Relaxed structures from a DFT study of the reaction CCHCHCHCCHCHC* → CCHCHCHC* + CHCHC* on Rh(111) precovered with 3.0 I per nm²

They can include metastable forms and reference structures, such as a clean host or a free molecule. Learned potentials proposed many of the starting structures, and made any amorphous part.

A slab (I3Rh64), relaxed in rev-vdW-DF2 with the first 32 atoms held:
67
Lattice="10.7803 0 0 -5.3901 9.336 0 0 0 25" pbc="T T F"
Rh 0 1.556 6
Rh 2.695 1.556 6
Rh 5.39 1.556 6
Rh 8.085 1.556 6
Rh -1.347 3.89 6
Rh 1.347 3.89 6
Rh 4.043 3.89 6
Rh 6.738 3.89 6
Rh -2.695 6.224 6
Rh 0 6.224 6
Rh 2.695 6.224 6
Rh 5.39 6.224 6
Rh -4.043 8.558 6
Rh -1.348 8.558 6
Rh 1.348 8.558 6
Rh 4.043 8.558 6
Rh 1.347 0.778 8.2
Rh 4.043 0.778 8.2
Rh 6.738 0.778 8.2
Rh 9.433 0.778 8.2
Rh 0 3.112 8.2
Rh 2.695 3.112 8.2
Rh 5.39 3.112 8.2
Rh 8.085 3.112 8.2
Rh -1.347 5.446 8.2
Rh 1.347 5.446 8.2
Rh 4.043 5.446 8.2
Rh 6.738 5.446 8.2
Rh -2.695 7.78 8.2
Rh 0 7.78 8.2
Rh 2.695 7.78 8.2
Rh 5.39 7.78 8.2
Rh 2.696 0.007 10.356
Rh 5.389 0.002 10.373
Rh 8.075 0.005 10.366
Rh 10.771 0.003 10.356
Rh 1.343 2.348 10.368
Rh 4.051 2.338 10.382
Rh 6.735 2.335 10.371
Rh 9.422 2.341 10.392
Rh -0.001 4.667 10.379
Rh 2.69 4.67 10.366
Rh 5.385 4.662 10.368
Rh 8.082 4.67 10.372
Rh -1.346 6.999 10.366
Rh 1.343 7.002 10.407
Rh 4.029 7.003 10.369
Rh 6.738 6.995 10.368
Rh 0.006 1.545 12.523
Rh 2.676 1.533 12.515
Rh 6.717 3.906 12.529
Rh 5.395 6.244 12.514
Rh -4.059 8.576 12.519
Rh -1.387 8.579 12.527
Rh 4.07 8.557 12.525
Rh 5.344 1.576 12.565
Rh 8.127 1.568 12.562
Rh -1.349 3.851 12.562
Rh 1.341 3.862 12.576
Rh 4.065 3.886 12.575
Rh -2.757 6.265 12.56
Rh 0.003 6.255 12.554
Rh 2.703 6.254 12.573
Rh 1.349 8.533 12.56
I 6.727 0.79 14.705
I 2.742 4.667 14.733
I -1.429 5.466 14.702
